Relaxed structures from a DFT study of these cases:
- the reaction Cu(N2H4)* + N2H4(g) → Cu(N2H4)2* at a top Cu atom (originally bonded to 4 Cl) on CuCl2(001)
- the reaction Cu(N2H4)2* + 2 Cl* → Cu vacancy + CuCl2(N2H4)2(g) at a top Cu atom (originally bonded to 4 Cl) on CuCl2(001)
- the reaction Cu* + 2 Cl* → Cu vacancy + CuCl2(g) at a top Cu atom (originally bonded to 4 Cl) on CuCl2(001)
- the reaction Cu* + 2 Cl* + 2 N2H4(g) → Cu vacancy + CuCl2(N2H4)2(g) at a top Cu atom (originally bonded to 4 Cl) on CuCl2(001)
- the etch reaction CuCl2(s) + 2 N2H4(g) → CuCl2(N2H4)2(g) of bulk CuCl2 (C2/m)
- a top Cu atom (originally bonded to 4 Cl) carrying 1 N2H4 on CuCl2(001)
- a top Cu atom (originally bonded to 4 Cl) carrying 2 N2H4 on CuCl2(001)

They can include metastable forms and reference structures, such as a clean host or a free molecule. Learned potentials proposed many of the starting structures, and made any amorphous part.

A slab (Cl60Cu30H8N4, net moment 30 μB), relaxed in r2SCAN+rVV10 with the first 30 atoms held:
102
Lattice="13.0369 0 0 -2.5868 12.7777 0 0 0 27.5" pbc="T T F"
Cl 9.778 0.508 6
Cl 6.129 1.36 6
Cl 2.48 2.212 6.001
Cl 11.868 3.064 6
Cl 8.219 3.916 6
Cl 4.57 4.767 6.001
Cl 0.921 5.619 6
Cl 10.309 6.471 6
Cl 6.66 7.323 6.001
Cl 3.011 8.175 6
Cl -0.638 9.027 6
Cl 8.75 9.879 6
Cl 5.101 10.73 6
Cl 1.452 11.582 6
Cl -2.197 12.434 6.001
Cu 4.473 0.582 7.36
Cu 0.824 1.434 7.36
Cu 10.212 2.286 7.36
Cu 6.563 3.138 7.36
Cu 2.914 3.989 7.36
Cu -0.735 4.841 7.36
Cu 8.653 5.693 7.36
Cu 5.004 6.545 7.36
Cu 1.355 7.397 7.36
Cu 10.743 8.249 7.36
Cu 7.094 9.1 7.36
Cu 3.445 9.952 7.36
Cu -0.204 10.804 7.36
Cu 9.184 11.656 7.36
Cu 5.535 12.508 7.36
Cl 12.205 0.657 8.72
Cl 8.557 1.507 8.719
Cl 4.902 2.362 8.716
Cl 1.256 3.211 8.72
Cl 10.648 4.062 8.721
Cl 6.996 4.914 8.716
Cl 3.343 5.767 8.715
Cl -0.299 6.617 8.722
Cl 9.089 7.47 8.717
Cl 5.445 8.317 8.723
Cl 1.788 9.173 8.718
Cl -1.861 10.028 8.718
Cl 7.527 10.883 8.715
Cl 3.878 11.731 8.717
Cl 0.227 12.584 8.717
Cl 4.818 0.268 11.69
Cl 6.95 2.784 11.697
Cl 8.968 5.431 11.724
Cl 11.147 7.927 11.749
Cl 3.764 9.678 11.73
Cl 0.153 10.502 11.71
Cl 5.929 12.193 11.748
Cl 1.192 1.145 11.753
Cl 10.577 2.002 11.756
Cl 3.276 3.68 11.765
Cl -0.379 4.55 11.773
Cl 5.407 6.113 11.797
Cl 1.763 7.059 11.795
Cl 7.63 8.785 11.784
Cl 9.591 11.358 11.757
Cu 7.135 4.756 12.874
Cu 9.245 7.345 12.916
Cu 5.261 2.034 13.029
Cu 7.845 10.586 13.041
Cu 12.57 0.362 13.104
Cu 8.89 1.237 13.078
Cu 1.635 2.914 13.122
Cu 10.995 3.778 13.123
Cu 3.748 5.498 13.11
Cu 0.044 6.336 13.115
Cu 2.174 8.878 13.105
Cu -1.5 9.742 13.057
Cu 4.243 11.413 13.085
Cu 0.601 12.266 13.072
Cl 7.239 0.443 14.437
Cl 3.63 1.263 14.437
Cl 5.731 3.783 14.414
Cl -0.019 2.128 14.483
Cl 9.355 2.978 14.475
Cl 2.11 4.682 14.501
Cl 11.453 5.533 14.5
Cl 7.757 6.378 14.493
Cl 0.51 8.105 14.474
Cl 9.946 8.896 14.488
Cl 6.112 9.952 14.469
Cl 2.555 10.682 14.456
Cl -1.047 11.486 14.452
Cl 8.334 12.329 14.461
Cl 4.045 7.296 14.611
Cu 6.043 7.904 15.538
H 8.191 9.156 15.985
H 4.252 5.482 16.497
H 5.746 4.883 16.658
N 7.577 8.683 16.655
H 8.676 7.051 16.795
N 5.051 5.456 17.13
N 5.576 6.789 17.179
H 7.196 9.395 17.271
N 8.287 7.72 17.456
H 6.435 6.77 17.737
H 4.898 7.338 17.701
H 9.076 8.177 17.906

A slab (Cl60Cu30H8N4, net moment 30 μB), relaxed in r2SCAN+rVV10 with the first 30 atoms held:
102
Lattice="13.0369 0 0 -2.5868 12.7777 0 0 0 27.5" pbc="T T F"
Cl 9.778 0.508 6
Cl 6.129 1.36 6
Cl 2.48 2.212 6.001
Cl 11.868 3.064 6
Cl 8.219 3.916 6
Cl 4.57 4.767 6.001
Cl 0.921 5.619 6
Cl 10.309 6.471 6
Cl 6.66 7.323 6.001
Cl 3.011 8.175 6
Cl -0.638 9.027 6
Cl 8.75 9.879 6
Cl 5.101 10.73 6
Cl 1.452 11.582 6
Cl -2.197 12.434 6.001
Cu 4.473 0.582 7.36
Cu 0.824 1.434 7.36
Cu 10.212 2.286 7.36
Cu 6.563 3.138 7.36
Cu 2.914 3.989 7.36
Cu -0.735 4.841 7.36
Cu 8.653 5.693 7.36
Cu 5.004 6.545 7.36
Cu 1.355 7.397 7.36
Cu 10.743 8.249 7.36
Cu 7.094 9.1 7.36
Cu 3.445 9.952 7.36
Cu -0.204 10.804 7.36
Cu 9.184 11.656 7.36
Cu 5.535 12.508 7.36
Cl 12.202 0.66 8.717
Cl 8.555 1.509 8.718
Cl 4.907 2.358 8.718
Cl 1.254 3.213 8.717
Cl 10.644 4.065 8.72
Cl 6.998 4.913 8.717
Cl 3.342 5.769 8.713
Cl -0.299 6.618 8.721
Cl 9.09 7.47 8.718
Cl 5.446 8.317 8.723
Cl 1.791 9.172 8.721
Cl -1.857 10.026 8.72
Cl 7.526 10.884 8.715
Cl 3.88 11.729 8.72
Cl 0.231 12.581 8.72
Cl 4.855 0.225 11.748
Cl 1.235 1.105 11.712
Cl 10.561 2.025 11.739
Cl 6.958 2.773 11.744
Cl 3.294 3.628 11.71
Cl -0.394 4.557 11.749
Cl 5.403 6.084 11.746
Cl 9.627 11.359 11.714
Cl 5.908 12.225 11.737
Cl 8.89 5.489 11.781
Cl 1.767 7.061 11.802
Cl 11.173 7.905 11.781
Cl 7.615 8.804 11.763
Cl 3.816 9.641 11.796
Cl 0.207 10.457 11.764
Cu 7.06 4.769 12.917
Cu 9.187 7.413 12.913
Cu 12.592 0.378 13.047
Cu 7.901 10.625 13.008
Cu 8.887 1.252 13.079
Cu 5.273 2.014 13.077
Cu 1.629 2.9 13.054
Cu 10.998 3.784 13.12
Cu 3.768 5.408 13.07
Cu 0.053 6.32 13.121
Cu 2.206 8.842 13.143
Cu -1.488 9.714 13.086
Cu 4.314 11.374 13.147
Cu 0.58 12.271 13.073
Cl -0.015 2.135 14.432
Cl 2.075 4.649 14.428
Cl 8.368 12.392 14.408
Cl 7.268 0.428 14.479
Cl 3.632 1.231 14.462
Cl 9.351 2.994 14.47
Cl 5.693 3.779 14.453
Cl 11.443 5.539 14.493
Cl 0.547 8.069 14.513
Cl 9.872 8.941 14.465
Cl 6.253 10.037 14.462
Cl -1.035 11.464 14.468
Cl 7.632 6.413 14.576
Cl 4.138 7.073 14.622
Cl 2.672 10.58 14.582
Cu 6.071 7.862 15.555
H 3.948 9.111 16.135
H 8.429 7.906 16.497
H 7.727 9.351 16.709
N 7.571 8.35 16.82
N 4.686 8.83 16.788
H 5.584 10.581 16.838
H 4.281 8.164 17.439
N 5.188 9.953 17.537
H 4.403 10.451 17.949
N 7.452 8.093 18.229
H 7.216 7.111 18.331
H 6.656 8.653 18.535

A slab (Cl60Cu30H8N4, net moment 30 μB), relaxed in r2SCAN+rVV10 with the first 30 atoms held:
102
Lattice="13.0369 0 0 -2.5868 12.7777 0 0 0 27.5" pbc="T T F"
Cl 9.778 0.508 6
Cl 6.129 1.36 6
Cl 2.48 2.212 6.001
Cl 11.868 3.064 6
Cl 8.219 3.916 6
Cl 4.57 4.767 6.001
Cl 0.921 5.619 6
Cl 10.309 6.471 6
Cl 6.66 7.323 6.001
Cl 3.011 8.175 6
Cl -0.638 9.027 6
Cl 8.75 9.879 6
Cl 5.101 10.73 6
Cl 1.452 11.582 6
Cl -2.197 12.434 6.001
Cu 4.473 0.582 7.36
Cu 0.824 1.434 7.36
Cu 10.212 2.286 7.36
Cu 6.563 3.138 7.36
Cu 2.914 3.989 7.36
Cu -0.735 4.841 7.36
Cu 8.653 5.693 7.36
Cu 5.004 6.545 7.36
Cu 1.355 7.397 7.36
Cu 10.743 8.249 7.36
Cu 7.094 9.1 7.36
Cu 3.445 9.952 7.36
Cu -0.204 10.804 7.36
Cu 9.184 11.656 7.36
Cu 5.535 12.508 7.36
Cl 12.205 0.657 8.721
Cl 8.557 1.507 8.72
Cl 4.903 2.36 8.717
Cl 1.257 3.211 8.721
Cl 10.649 4.061 8.72
Cl 6.996 4.914 8.715
Cl 3.342 5.768 8.715
Cl -0.301 6.618 8.721
Cl 9.087 7.472 8.715
Cl 5.444 8.317 8.723
Cl 1.787 9.175 8.718
Cl -1.861 10.029 8.717
Cl 7.526 10.883 8.715
Cl 3.878 11.732 8.718
Cl 0.228 12.583 8.718
Cl 4.829 0.272 11.719
Cl 6.95 2.774 11.715
Cl 9.016 5.395 11.679
Cl 11.163 7.942 11.73
Cl 3.773 9.684 11.731
Cl 0.161 10.508 11.729
Cl 1.198 1.132 11.765
Cl 10.591 1.982 11.761
Cl 3.292 3.655 11.769
Cl -0.364 4.538 11.768
Cl 5.427 6.079 11.773
Cl 1.765 7.061 11.778
Cl 7.628 8.785 11.786
Cl 9.593 11.35 11.773
Cl 5.947 12.173 11.772
Cu 7.17 4.74 12.857
Cu 9.281 7.336 12.867
Cu 12.577 0.354 13.118
Cu 8.915 1.216 13.099
Cu 5.267 2.044 13.062
Cu 1.635 2.911 13.122
Cu 11.001 3.772 13.114
Cu 3.758 5.486 13.089
Cu 0.064 6.323 13.111
Cu 2.179 8.874 13.1
Cu -1.495 9.738 13.074
Cu 7.872 10.553 13.082
Cu 4.248 11.412 13.094
Cu 0.606 12.271 13.093
Cl 7.833 6.36 14.399
Cl 7.259 0.427 14.455
Cl 3.642 1.264 14.463
Cl -0.013 2.125 14.491
Cl 9.373 2.969 14.48
Cl 5.756 3.802 14.455
Cl 2.112 4.689 14.484
Cl 11.468 5.526 14.49
Cl 4.056 7.321 14.527
Cl 0.514 8.098 14.471
Cl 9.933 8.9 14.485
Cl 6.141 9.916 14.535
Cl 2.565 10.674 14.461
Cl -1.037 11.481 14.471
Cl 8.344 12.316 14.48
Cu 6.076 7.84 15.487
H 5.683 5.451 16.219
H 8.1 9.211 16.188
H 8.823 7.061 16.645
N 7.536 8.558 16.736
N 5.769 6.315 16.761
H 3.857 6.744 17.003
H 6.612 6.279 17.336
N 8.331 7.553 17.388
H 7.047 9.087 17.453
N 4.644 6.561 17.621
H 9.041 8.008 17.956
H 4.429 5.706 18.127

A slab (Cl60Cu30H8N4, net moment 30 μB), relaxed in r2SCAN+rVV10 with the first 30 atoms held:
102
Lattice="13.0369 0 0 -2.5868 12.7777 0 0 0 27.5" pbc="T T F"
Cl 9.778 0.508 6
Cl 6.129 1.36 6
Cl 2.48 2.212 6.001
Cl 11.868 3.064 6
Cl 8.219 3.916 6
Cl 4.57 4.767 6.001
Cl 0.921 5.619 6
Cl 10.309 6.471 6
Cl 6.66 7.323 6.001
Cl 3.011 8.175 6
Cl -0.638 9.027 6
Cl 8.75 9.879 6
Cl 5.101 10.73 6
Cl 1.452 11.582 6
Cl -2.197 12.434 6.001
Cu 4.473 0.582 7.36
Cu 0.824 1.434 7.36
Cu 10.212 2.286 7.36
Cu 6.563 3.138 7.36
Cu 2.914 3.989 7.36
Cu -0.735 4.841 7.36
Cu 8.653 5.693 7.36
Cu 5.004 6.545 7.36
Cu 1.355 7.397 7.36
Cu 10.743 8.249 7.36
Cu 7.094 9.1 7.36
Cu 3.445 9.952 7.36
Cu -0.204 10.804 7.36
Cu 9.184 11.656 7.36
Cu 5.535 12.508 7.36
Cl 12.202 0.66 8.716
Cl 8.552 1.51 8.716
Cl 4.906 2.357 8.72
Cl 1.259 3.211 8.72
Cl 10.644 4.065 8.717
Cl 6.995 4.914 8.719
Cl 3.352 5.763 8.722
Cl -0.298 6.618 8.72
Cl 9.089 7.47 8.717
Cl 5.447 8.315 8.726
Cl 1.789 9.173 8.718
Cl -1.858 10.026 8.717
Cl 7.527 10.881 8.715
Cl 3.877 11.73 8.718
Cl 0.232 12.58 8.72
Cl 4.881 0.249 11.744
Cl 1.265 1.106 11.691
Cl 10.559 2.002 11.701
Cl -0.378 4.532 11.721
Cl 8.967 5.429 11.734
Cl 11.153 7.928 11.736
Cl 3.797 9.637 11.718
Cl 0.202 10.483 11.743
Cl 9.615 11.369 11.702
Cl 5.913 12.188 11.711
Cl 6.906 2.843 11.761
Cl 3.345 3.663 11.802
Cl 1.764 7.038 11.78
Cl 7.632 8.797 11.834
Cl 5.375 6.207 12.056
Cu 4.102 11.528 12.918
Cu 12.621 0.363 13.034
Cu 7.184 4.753 12.998
Cu 9.321 7.302 12.982
Cu 8.932 1.198 13.065
Cu 5.228 2.087 13.08
Cu 1.616 2.892 13.052
Cu 10.987 3.773 13.074
Cu 0.039 6.311 13.084
Cu 2.146 8.86 13.065
Cu -1.46 9.694 13.101
Cu 8.02 10.586 13.107
Cu 0.569 12.293 13.064
Cu 3.695 5.427 13.263
H 6.082 8.537 13.478
Cl -0.022 2.107 14.411
Cl 0.491 8.1 14.44
N 5.869 8.955 14.395
H 4.904 9.279 14.353
Cl 8.403 12.424 14.445
Cl 7.335 0.327 14.457
Cl 3.653 1.226 14.473
Cl 9.374 2.942 14.451
Cl 1.982 4.579 14.492
Cl 11.456 5.511 14.458
Cl 7.884 6.316 14.534
Cl 9.954 8.913 14.492
Cl 2.694 10.579 14.474
Cl -1.034 11.484 14.453
Cl 5.767 3.747 14.562
N 6.737 10.093 14.559
H 6.165 10.916 14.758
Cl 3.822 7.001 14.943
H 7.272 9.91 15.424
Cu 5.911 7.513 15.794
H 5.267 5.215 16.604
H 7.468 4.97 16.874
N 5.774 5.978 17.052
Cl 7.146 8.677 17.252
N 6.964 5.414 17.638
H 5.193 6.29 17.827
H 7.528 6.216 17.914
